Relaxed surfaces of Fe4CoAlB2 (I4/mcm)

Miller indices refer to the conventional cell with roughly a = 5.6 Å, c = 10.5 Å. A slab's termination, or an adsorbate's site, needn't be the most stable one. Unless it was free, the lattice is the bulk crystal's, which may come from another functional.

A (001) slab with Al2 beyond the crystal's formula (6 Al, 8 B, 4 Co and 16 Fe atoms, net moment 42.1 μB), relaxed in r2SCAN:
34
Lattice="5.5964 0 0 0 5.5964 0 0 0 24.4973" pbc="T T F"
Al 0 0 6.942
Al 2.798 2.798 6.942
Fe 3.77 0.971 8.285
Fe 0.971 1.827 8.285
Fe 4.625 3.77 8.285
Fe 1.827 4.625 8.285
B 2.137 0.661 9.602
B 4.936 2.137 9.602
B 0.661 3.459 9.602
B 3.459 4.936 9.602
Co 0 0 9.678
Co 2.798 2.798 9.678
Fe 3.704 0.906 11.068
Fe 0.906 1.892 11.068
Fe 4.69 3.704 11.068
Fe 1.892 4.69 11.068
Al 0 0 12.249
Al 2.798 2.798 12.249
Fe 1.892 0.906 13.429
Fe 4.69 1.892 13.429
Fe 0.906 3.704 13.429
Fe 3.704 4.69 13.429
Co 0 0 14.819
Co 2.798 2.798 14.819
B 3.459 0.661 14.895
B 0.661 2.137 14.895
B 4.936 3.459 14.895
B 2.137 4.936 14.895
Fe 1.827 0.971 16.212
Fe 4.625 1.827 16.212
Fe 0.971 3.77 16.212
Fe 3.77 4.625 16.212
Al 0 0 17.556
Al 2.798 2.798 17.556

A (001) slab with Al4Fe2 beyond the crystal's formula (12 Al, 16 B, 8 Co and 34 Fe atoms, net moment 90.7 μB), relaxed in r2SCAN:
70
Lattice="5.5964 0 0 0 11.1927 0 0 0 26.8612" pbc="T T F"
Fe 2.529 0.217 7.696
Al 2.85 2.763 8.025
Al 5.522 11.187 7.977
Al 0.004 5.593 8.126
Al 2.77 8.521 8.074
Fe 1.047 1.731 9.431
Fe 1.861 4.606 9.437
Fe 3.74 6.606 9.436
Fe 3.815 0.987 9.495
Fe 4.586 3.802 9.467
Fe 0.991 7.421 9.467
Fe 4.601 9.408 9.494
Fe 1.732 10.205 9.51
B 0.664 3.452 10.729
B 2.157 0.652 10.845
B 4.969 2.167 10.777
Co 2.797 2.792 10.839
B 3.462 4.952 10.771
Co 5.594 5.594 10.83
B 2.131 6.247 10.772
B 4.928 7.739 10.765
B 0.627 9.028 10.821
B 3.446 10.533 10.809
Co 0.003 0.017 10.871
Co 2.796 8.396 10.853
Fe 0.92 1.905 12.243
Fe 4.689 3.709 12.236
Fe 1.891 4.686 12.232
Fe 3.701 6.496 12.241
Fe 0.898 7.469 12.245
Fe 3.709 0.915 12.272
Fe 4.68 9.306 12.274
Fe 1.895 10.282 12.269
Al 0.013 0.019 13.436
Al 2.802 2.814 13.437
Al 5.592 5.581 13.424
Al 2.785 8.376 13.425
Fe 1.901 0.926 14.616
Fe 4.694 1.899 14.62
Fe 0.907 3.709 14.629
Fe 3.706 4.685 14.626
Fe 1.878 6.489 14.618
Fe 4.686 7.479 14.59
Fe 0.903 9.306 14.592
Fe 3.714 10.281 14.587
Co 2.801 2.801 16.031
Co 0.001 5.602 16.022
B 0.641 7.742 16.016
Co 2.796 8.377 15.99
B 2.171 10.56 16.04
Co 0.002 11.191 16.009
B 3.467 0.655 16.096
B 0.667 2.148 16.089
B 4.933 3.442 16.09
B 2.134 4.942 16.132
B 3.425 6.228 16.084
B 4.948 9.055 16.052
Fe 1.807 0.973 17.394
Fe 4.655 1.789 17.425
Fe 0.937 3.788 17.425
Fe 3.809 4.593 17.394
Fe 1.751 6.663 17.431
Fe 4.58 7.408 17.366
Fe 1.066 9.382 17.351
Fe 3.794 10.179 17.368
Al 2.794 2.801 18.735
Al 5.544 5.632 18.836
Al 0.029 11.067 18.788
Al 2.872 8.4 18.884
Fe 0.269 8.178 19.165

A (001) slab with Al2 beyond the crystal's formula (10 Al, 16 B, 8 Co and 32 Fe atoms, net moment 86.2 μB), relaxed in r2SCAN:
66
Lattice="5.5964 0 0 0 11.1927 0 0 0 24.4973" pbc="T T F"
Al 5.595 0.001 6.945
Al 2.783 2.766 6.957
Al 2.814 8.425 6.957
Fe 3.763 0.951 8.298
Fe 0.99 1.798 8.304
Fe 4.623 3.804 8.309
Fe 1.81 4.616 8.312
Fe 3.791 6.573 8.313
Fe 0.976 7.388 8.31
Fe 4.606 9.393 8.304
Fe 1.831 10.242 8.301
B 2.143 0.668 9.626
B 4.934 2.149 9.587
B 0.667 3.44 9.615
B 3.449 4.928 9.619
Co 0.001 5.595 9.625
B 2.152 6.263 9.617
B 4.929 7.751 9.614
B 0.664 9.043 9.585
B 3.451 10.525 9.625
Co 5.595 0 9.69
Co 2.799 2.804 9.662
Co 2.798 8.388 9.667
Fe 3.707 0.901 11.081
Fe 0.895 1.887 11.076
Fe 4.698 3.708 11.073
Fe 1.879 4.695 11.06
Fe 3.725 6.493 11.067
Fe 0.894 7.477 11.072
Fe 4.706 9.312 11.073
Fe 1.883 10.295 11.087
Al 2.794 2.808 12.232
Al 2.803 8.385 12.222
Al 5.592 0.009 12.275
Al 0.004 5.586 12.265
Fe 1.904 0.918 13.426
Fe 4.67 1.901 13.431
Fe 0.919 3.699 13.437
Fe 3.696 4.687 13.424
Fe 1.903 6.508 13.421
Fe 4.688 7.493 13.416
Fe 0.915 9.293 13.41
Fe 3.689 10.276 13.424
Co 0 0.006 14.831
Co 5.596 5.591 14.835
Co 2.8 8.394 14.807
B 3.466 0.643 14.883
B 0.646 2.131 14.88
Co 2.797 2.8 14.872
B 4.945 3.467 14.878
B 2.131 4.954 14.882
B 3.461 6.246 14.911
B 0.655 7.727 14.871
B 4.944 9.062 14.872
B 2.134 10.545 14.912
Fe 1.822 1.007 16.187
Fe 4.604 1.822 16.185
Fe 0.988 3.778 16.185
Fe 3.772 4.591 16.188
Fe 1.808 6.596 16.193
Fe 4.631 7.444 16.199
Fe 0.967 9.345 16.196
Fe 3.788 10.195 16.194
Al 0.015 5.629 17.541
Al 5.581 11.162 17.541
Al 2.8 8.394 17.552

A (001) slab with Al3B2CoFe2 beyond the crystal's formula (10 Al, 16 B, 8 Co and 30 Fe atoms, net moment 82.1 μB), relaxed in r2SCAN:
64
Lattice="7.9144 0 0 0 7.9144 0 0 0 24.4973" pbc="T T F"
Al 7.887 3.958 6.975
Al 7.887 7.913 6.975
Al 3.346 5.936 8.124
Fe 2.017 0.561 8.312
Fe 4.58 1.979 8.319
Fe 7.32 1.979 8.292
Fe 2.017 3.396 8.312
Fe 5.879 4.528 8.321
Fe 0.635 5.936 8.267
Fe 5.879 7.343 8.321
B 5.965 1.043 9.631
B 1.057 1.979 9.574
B 2.924 1.979 9.635
B 5.965 2.914 9.631
Co 3.946 3.963 9.633
B 6.87 5.936 9.563
Co 3.946 7.909 9.633
Co 0.006 3.966 9.679
B 1.942 4.993 9.661
B 5.021 5.936 9.677
B 1.942 6.878 9.661
Co 0.006 7.906 9.679
Fe 3.296 5.936 11.015
Fe 1.97 0.716 11.086
Fe 4.659 1.979 11.057
Fe 7.24 1.978 11.079
Fe 1.971 3.241 11.086
Fe 5.95 4.652 11.081
Fe 0.661 5.936 11.101
Fe 5.95 7.22 11.081
Al 3.954 3.969 12.225
Al 3.954 7.903 12.224
Al 0.004 0.012 12.273
Al 0.004 3.946 12.272
Fe 5.921 0.694 13.416
Fe 3.297 1.978 13.396
Fe 5.921 3.263 13.416
Fe 1.987 4.673 13.411
Fe 4.632 5.936 13.419
Fe 7.213 5.936 13.44
Fe 1.987 7.198 13.412
Fe 0.662 1.979 13.482
Co 3.951 0.009 14.818
B 2.015 1.036 14.837
B 6.851 1.979 14.82
B 2.015 2.921 14.836
Co 3.952 3.948 14.818
Co 0.011 0.005 14.864
B 5.002 1.979 14.935
Co 0.011 3.952 14.864
B 5.907 5.001 14.867
B 1.034 5.936 14.862
B 2.9 5.936 14.923
B 5.907 6.871 14.867
Fe 5.992 0.571 16.176
Fe 3.322 1.979 16.231
Fe 5.992 3.386 16.176
Fe 1.94 4.518 16.186
Fe 4.552 5.936 16.205
Fe 7.292 5.936 16.178
Fe 1.94 7.353 16.186
Al 0.611 1.979 16.373
Al 3.984 0.001 17.523
Al 3.984 3.956 17.523

A (001) slab with Al2Fe2 beyond the crystal's formula (6 Al, 8 B, 4 Co and 18 Fe atoms, net moment 48.6 μB), relaxed in r2SCAN:
36
Lattice="5.5964 0 0 0 5.5964 0 0 0 26.8612" pbc="T T F"
Fe 5.298 2.5 7.677
Al 2.715 2.803 7.989
Al 0.005 5.514 7.989
Fe 3.836 1.038 9.429
Fe 0.994 1.767 9.474
Fe 4.565 3.792 9.474
Fe 1.792 4.59 9.49
B 2.156 0.637 10.79
B 4.949 2.15 10.829
Co 2.796 2.786 10.835
B 0.651 3.449 10.787
B 3.436 4.954 10.79
Co 5.584 5.594 10.835
Fe 3.713 0.915 12.241
Fe 0.909 1.892 12.256
Fe 4.69 3.707 12.256
Fe 1.882 4.68 12.262
Al 5.592 0.004 13.431
Al 2.802 2.794 13.431
Fe 1.889 0.907 14.605
Fe 4.681 1.883 14.62
Fe 0.916 3.714 14.599
Fe 3.705 4.687 14.605
Co 0.002 0.012 16.026
B 3.446 0.648 16.032
Co 2.81 2.8 16.026
B 0.643 2.161 16.071
B 4.959 3.441 16.071
B 2.147 4.946 16.074
Fe 1.804 1.031 17.387
Fe 4.558 1.76 17.432
Fe 1.006 3.805 17.371
Fe 3.829 4.603 17.387
Al 2.793 2.881 18.872
Al 0.083 5.592 18.872
Fe 3.096 0.298 19.184

A (001) slab with Al5B2CoFe2 beyond the crystal's formula (12 Al, 16 B, 8 Co and 30 Fe atoms, net moment 80.2 μB), relaxed in r2SCAN:
66
Lattice="5.5964 0 0 0 11.1927 0 0 0 24.4973" pbc="T T F"
Al 2.959 2.919 6.861
Al 5.583 5.591 6.96
Al 2.783 8.358 6.962
Al 0.916 1.769 8.062
Fe 3.77 0.975 8.287
Fe 4.654 3.783 8.324
Fe 1.811 4.598 8.304
Fe 3.762 6.543 8.311
Fe 1.006 7.374 8.311
Fe 4.6 9.414 8.305
Fe 1.843 10.23 8.322
Co 0.021 0.006 9.621
B 4.89 2.155 9.646
B 0.668 3.467 9.647
B 3.449 4.903 9.611
B 2.14 6.249 9.623
B 4.937 7.749 9.57
B 0.668 9.04 9.598
B 3.464 10.534 9.643
B 2.176 0.672 9.66
Co 2.783 2.789 9.659
Co 5.593 5.596 9.714
Co 2.801 8.401 9.672
Fe 0.914 1.848 11.022
Fe 3.732 0.909 11.066
Fe 4.691 3.714 11.106
Fe 1.899 4.708 11.093
Fe 3.7 6.48 11.084
Fe 0.9 7.497 11.08
Fe 4.704 9.311 11.055
Fe 1.873 10.285 11.085
Al 2.78 2.777 12.218
Al 2.811 8.393 12.235
Al 5.583 0.001 12.263
Al 0.019 5.618 12.279
Fe 1.899 0.897 13.417
Fe 4.695 1.914 13.414
Fe 0.9 3.686 13.404
Fe 3.704 4.681 13.391
Fe 4.662 7.486 13.431
Fe 0.925 9.302 13.412
Fe 3.691 10.276 13.442
Fe 1.884 6.546 13.476
Co 2.801 2.798 14.784
Co 0.015 5.606 14.838
B 0.622 7.723 14.837
Co 5.594 11.186 14.826
B 3.457 0.645 14.928
B 0.658 2.146 14.874
B 4.945 3.492 14.887
B 2.13 4.927 14.851
B 3.505 6.24 14.851
Co 2.777 8.388 14.877
B 4.931 9.054 14.854
B 2.13 10.547 14.899
Fe 1.792 1.021 16.186
Fe 4.633 1.852 16.186
Fe 0.987 3.797 16.193
Fe 3.741 4.612 16.173
Fe 4.625 7.42 16.211
Fe 0.955 9.357 16.176
Fe 3.795 10.173 16.192
Al 1.882 6.626 16.435
Al 0.015 0.036 17.535
Al 2.812 2.804 17.538
Al 5.436 5.475 17.636

A (001) slab (8 Al, 16 B, 8 Co and 32 Fe atoms, net moment 88.1 μB), relaxed in r2SCAN:
64
Lattice="7.9144 0 0 0 7.9144 0 0 0 24.4973" pbc="T T F"
Al 0 0 6.971
Al 0 3.957 6.971
Fe 2.011 0.564 8.328
Fe 4.568 1.979 8.324
Fe 7.318 1.979 8.288
Fe 2.011 3.393 8.328
Fe 5.904 4.521 8.328
Fe 0.596 5.936 8.288
Fe 3.347 5.936 8.324
Fe 5.904 7.351 8.328
Co 3.957 0 9.626
B 5.96 1.049 9.629
B 1.058 1.979 9.572
B 2.923 1.979 9.635
B 5.96 2.908 9.629
Co 3.957 3.957 9.626
B 1.955 5.007 9.629
B 4.991 5.936 9.635
B 6.857 5.936 9.572
B 1.955 6.865 9.629
Co 0 0 9.678
Co 0 3.957 9.678
Fe 1.974 0.71 11.085
Fe 4.659 1.979 11.063
Fe 7.243 1.979 11.077
Fe 1.974 3.247 11.085
Fe 5.94 4.667 11.085
Fe 0.672 5.936 11.077
Fe 3.255 5.936 11.063
Fe 5.94 7.205 11.085
Al 3.957 0 12.232
Al 3.957 3.957 12.232
Al 0 0 12.265
Al 0 3.957 12.265
Fe 5.931 0.71 13.413
Fe 0.702 1.979 13.434
Fe 3.285 1.979 13.42
Fe 5.931 3.247 13.413
Fe 1.983 4.667 13.413
Fe 4.629 5.936 13.42
Fe 7.212 5.936 13.434
Fe 1.983 7.205 13.413
Co 3.957 0 14.819
Co 3.957 3.957 14.819
Co 0 0 14.871
B 2.003 1.049 14.868
B 5.015 1.979 14.926
B 6.881 1.979 14.862
B 2.003 2.908 14.868
Co 0 3.957 14.871
B 5.912 5.007 14.868
B 1.034 5.936 14.862
B 2.9 5.936 14.926
B 5.912 6.865 14.868
Fe 5.968 0.564 16.169
Fe 0.611 1.979 16.174
Fe 3.361 1.979 16.209
Fe 5.968 3.393 16.169
Fe 1.946 4.521 16.169
Fe 4.554 5.936 16.209
Fe 7.304 5.936 16.174
Fe 1.946 7.351 16.169
Al 3.957 0 17.526
Al 3.957 3.957 17.526

A (001) slab with Al2Fe2 beyond the crystal's formula (10 Al, 16 B, 8 Co and 34 Fe atoms, net moment 93.2 μB), relaxed in r2SCAN:
68
Lattice="5.5964 0 0 0 11.1927 0 0 0 26.8612" pbc="T T F"
Fe 2.58 0.155 7.703
Al 5.543 11.184 7.987
Al 2.827 2.721 8.051
Al 2.799 8.55 8.077
Fe 3.829 0.974 9.508
Fe 1.028 1.742 9.458
Fe 4.623 3.783 9.481
Fe 1.839 4.593 9.466
Fe 3.756 6.609 9.465
Fe 0.978 7.433 9.49
Fe 4.604 9.415 9.51
Fe 1.723 10.208 9.527
B 2.161 0.661 10.845
B 4.966 2.163 10.798
Co 2.805 2.797 10.818
B 0.684 3.439 10.774
B 3.459 4.936 10.778
Co 5.596 5.6 10.757
B 2.141 6.257 10.781
B 4.912 7.753 10.795
Co 2.791 8.391 10.841
B 0.632 9.029 10.84
B 3.435 10.528 10.822
Co 0 0.016 10.892
Fe 4.696 3.718 12.228
Fe 1.875 4.696 12.219
Fe 3.723 6.485 12.232
Fe 3.705 0.907 12.289
Fe 0.919 1.897 12.262
Fe 0.888 7.449 12.251
Fe 4.69 9.319 12.284
Fe 1.888 10.295 12.291
Al 2.806 2.832 13.419
Al 5.589 5.563 13.442
Al 2.79 8.365 13.395
Al 0.008 0.03 13.466
Fe 1.911 0.945 14.611
Fe 4.672 1.91 14.629
Fe 0.923 3.699 14.642
Fe 3.698 4.677 14.633
Fe 1.879 6.498 14.599
Fe 4.69 7.488 14.572
Fe 0.91 9.292 14.57
Fe 3.704 10.268 14.577
Co 0.007 0.004 16.021
Co 5.589 5.598 16.044
B 0.637 7.733 16.016
Co 2.798 8.379 15.97
B 4.959 9.059 16.039
B 2.166 10.559 16.021
B 3.482 0.641 16.067
B 0.657 2.138 16.08
Co 2.799 2.795 16.105
B 4.936 3.459 16.084
B 2.114 4.955 16.088
B 3.429 6.232 16.063
Fe 1.075 9.38 17.334
Fe 1.82 0.962 17.371
Fe 4.638 1.785 17.397
Fe 0.959 3.802 17.395
Fe 3.772 4.611 17.38
Fe 1.77 6.653 17.403
Fe 4.566 7.42 17.353
Fe 3.79 10.172 17.351
Al 5.568 5.673 18.81
Al 5.596 11.037 18.784
Al 2.851 8.404 18.874
Fe 0.218 8.24 19.158

A (001) slab with Al2Fe4 beyond the crystal's formula (6 Al, 8 B, 4 Co and 20 Fe atoms, net moment 53.9 μB), relaxed in r2SCAN:
38
Lattice="5.5964 0 0 0 5.5964 0 0 0 26.8612" pbc="T T F"
Fe 5.146 2.364 7.665
Fe 3.248 5.162 7.665
Al 2.597 2.688 7.912
Al 0.201 5.486 7.912
Fe 3.865 1.031 9.407
Fe 4.53 3.829 9.407
Fe 0.959 1.773 9.483
Fe 1.839 4.571 9.483
B 2.146 0.641 10.795
B 4.942 2.154 10.84
B 0.652 3.439 10.795
B 3.452 4.952 10.84
Co 2.809 2.781 10.854
Co 5.585 5.58 10.854
Fe 3.716 0.922 12.242
Fe 4.678 3.72 12.242
Fe 0.92 1.875 12.258
Fe 1.878 4.674 12.258
Al 5.588 0 13.431
Al 2.807 2.798 13.431
Fe 1.878 0.923 14.603
Fe 4.678 1.876 14.619
Fe 0.92 3.721 14.603
Fe 3.716 4.675 14.619
Co 5.585 0.017 16.007
B 3.452 0.645 16.021
Co 2.809 2.815 16.007
B 4.942 3.443 16.021
B 0.652 2.158 16.066
B 2.146 4.956 16.066
Fe 1.839 1.025 17.378
Fe 0.959 3.823 17.378
Fe 4.53 1.767 17.455
Fe 3.865 4.565 17.455
Al 0.201 0.11 18.949
Al 2.597 2.909 18.949
Fe 3.248 0.434 19.196
Fe 5.146 3.232 19.196

A (001) slab with Al5B2Co beyond the crystal's formula (12 Al, 16 B, 8 Co and 28 Fe atoms, net moment 75.5 μB), relaxed in r2SCAN:
64
Lattice="5.5964 0 0 0 11.1927 0 0 0 24.4973" pbc="T T F"
Al 5.577 5.637 6.974
Al 2.779 8.354 6.974
Al 3.785 0.972 8.134
Al 0.986 1.826 8.134
Fe 4.626 3.742 8.284
Fe 1.83 4.56 8.302
Fe 3.776 6.56 8.321
Fe 0.978 7.431 8.321
Fe 4.628 9.431 8.302
Fe 1.828 10.249 8.284
Co 5.594 0.03 9.639
Co 2.796 2.768 9.639
B 3.454 4.924 9.626
B 2.128 6.242 9.584
B 4.926 7.749 9.584
B 0.656 9.067 9.626
B 2.123 0.63 9.71
B 4.921 2.168 9.71
B 0.673 3.47 9.668
Co 5.593 5.569 9.68
Co 2.794 8.422 9.68
B 3.471 10.521 9.668
Fe 3.733 0.945 11.051
Fe 0.934 1.853 11.051
Fe 4.664 3.728 11.087
Fe 1.914 4.708 11.067
Fe 3.697 6.493 11.087
Fe 0.898 7.498 11.087
Fe 4.713 9.283 11.067
Fe 1.866 10.263 11.087
Al 2.776 2.802 12.244
Al 5.574 11.189 12.244
Al 0.022 5.592 12.254
Al 2.82 8.398 12.254
Fe 1.9 0.896 13.41
Fe 4.698 1.902 13.41
Fe 0.884 3.686 13.43
Fe 3.73 4.667 13.411
Fe 1.864 6.542 13.446
Fe 4.662 7.449 13.446
Fe 0.932 9.324 13.411
Fe 3.682 10.305 13.43
Co 2.802 2.825 14.817
B 2.126 4.924 14.829
B 3.474 6.226 14.788
B 0.676 7.765 14.788
B 4.924 9.067 14.829
Co 0.004 11.166 14.817
B 3.469 0.645 14.913
B 0.67 2.153 14.913
B 4.941 3.471 14.872
Co 0.002 5.627 14.858
Co 2.8 8.364 14.858
B 2.142 10.52 14.872
Fe 1.82 0.963 16.176
Fe 4.618 1.835 16.176
Fe 0.968 3.835 16.196
Fe 3.769 4.653 16.213
Fe 0.971 9.338 16.213
Fe 3.766 10.156 16.196
Al 1.812 6.569 16.363
Al 4.61 7.422 16.363
Al 0.019 0.041 17.523
Al 2.817 2.758 17.523

A (001) slab with AlB2CoFe2 beyond the crystal's formula (6 Al, 12 B, 6 Co and 22 Fe atoms, net moment 62 μB), relaxed in r2SCAN:
46
Lattice="5.5964 0 0 0 5.5964 0 0 0 29.6759" pbc="T T F"
Al 0.976 3.774 8.13
Fe 4.624 1.826 8.332
Fe 1.809 0.991 8.354
Fe 3.789 4.607 8.353
Co 0 0 9.634
Co 2.799 2.798 9.634
B 3.463 0.665 9.654
B 0.663 2.106 9.687
B 4.905 3.461 9.687
B 2.148 4.946 9.676
Fe 0.94 3.738 11.012
Fe 1.898 0.906 11.1
Fe 4.685 1.887 11.104
Fe 3.704 4.696 11.1
Al 2.781 2.809 12.243
Al 0.01 5.579 12.243
Fe 3.729 0.931 13.43
Fe 0.917 1.873 13.43
Fe 4.671 3.715 13.43
Fe 1.878 4.676 13.438
Co 0 0 14.838
B 2.124 0.674 14.838
B 4.923 2.125 14.843
Co 2.798 2.798 14.838
B 0.673 3.471 14.833
B 3.472 4.923 14.838
Fe 3.718 0.92 16.237
Fe 0.925 1.881 16.246
Fe 4.679 3.723 16.246
Fe 1.867 4.665 16.246
Al 5.586 0.017 17.433
Al 2.815 2.788 17.433
Fe 1.892 0.901 18.576
Fe 0.911 3.709 18.571
Fe 3.699 4.69 18.576
Fe 4.656 1.858 18.664
Co 0 0 20.042
B 3.448 0.65 20
B 0.692 2.135 19.988
Co 2.798 2.798 20.042
B 4.933 3.49 19.988
B 2.133 4.931 20.022
Fe 1.808 0.989 21.322
Fe 0.972 3.77 21.343
Fe 3.787 4.606 21.322
Al 4.621 1.823 21.546
